Relaxed point defects in Nb4S3GeTa14W6 (P4mm)

Each is one defect in a periodic cell, named by the atoms that it adds and removes. Nearby atoms may have rearranged, and its site needn't be the most stable one. Unless it was free, the lattice is the bulk crystal's, which may come from another functional.

One interstitial He atom (Ge2HeNb8S6Ta28W12), relaxed in PBEsol with the lattice free:
57
Lattice="-4.6083 -4.6083 0.0006 -9.2222 0.0056 0.0006 23.0569 -0.0126 -22.1207" pbc="T T T"
Nb 13.836 -2.313 -22.103
Nb 18.447 -2.315 -22.107
Nb 16.14 -0.008 -22.107
Nb 20.751 -0.011 -22.103
S 11.53 -2.312 -21.235
S 16.143 -2.313 -21.228
Ge 9.228 -4.613 -20.893
Ge 18.445 -0.011 -20.89
S 13.835 -2.312 -18.961
S 11.53 -0.006 -18.961
S 11.527 -4.612 -18.947
S 9.23 -2.315 -18.947
Nb 11.53 -2.312 -17.988
Nb 16.144 -2.311 -18.001
Nb 13.834 -0.007 -17.998
Nb 18.442 -0.014 -18.007
Ta 6.904 -4.597 -16.235
Ta 9.221 -2.307 -16.207
Ta 13.853 -2.329 -16.236
Ta 16.143 -0.012 -16.207
Ta 11.609 -2.232 -14.666
Ta 13.754 -0.087 -14.663
Ta 4.618 -4.609 -14.597
Ta 6.916 -2.311 -14.601
He 10.376 -3.466 -13.733
Ta 6.919 -4.612 -12.88
Ta 4.615 -2.309 -12.88
Ta 9.15 -2.235 -12.809
Ta 6.993 -0.078 -12.809
W 4.623 -4.605 -11.271
W 2.312 -2.302 -11.28
W 6.911 -2.316 -11.271
W 4.606 -0.008 -11.282
Ta 2.304 -4.608 -9.71
Ta 0.006 -2.31 -9.71
Ta 4.608 -2.304 -9.722
Ta 2.31 -0.006 -9.722
Ta -4.607 -4.607 -8.012
Ta 0.004 -4.61 -8.009
Ta -2.305 -2.305 -8.009
Ta 2.306 -2.308 -8.006
W -4.611 -2.302 -6.468
W 0.002 -2.307 -6.468
W -2.307 0.002 -6.468
W 2.307 -0.002 -6.468
Ta -2.304 -2.304 -4.875
Ta 2.308 -2.306 -4.873
Ta 0.001 0.001 -4.865
Ta 4.611 -0.003 -4.864
W -4.61 -2.302 -3.258
W 0.002 -2.304 -3.259
W -2.304 0.002 -3.259
W 2.307 -0.002 -3.259
Ta -6.915 -2.301 -1.752
Ta -2.304 -2.304 -1.755
Ta -9.219 -4.605 -1.719
Ta 0 0 -1.721
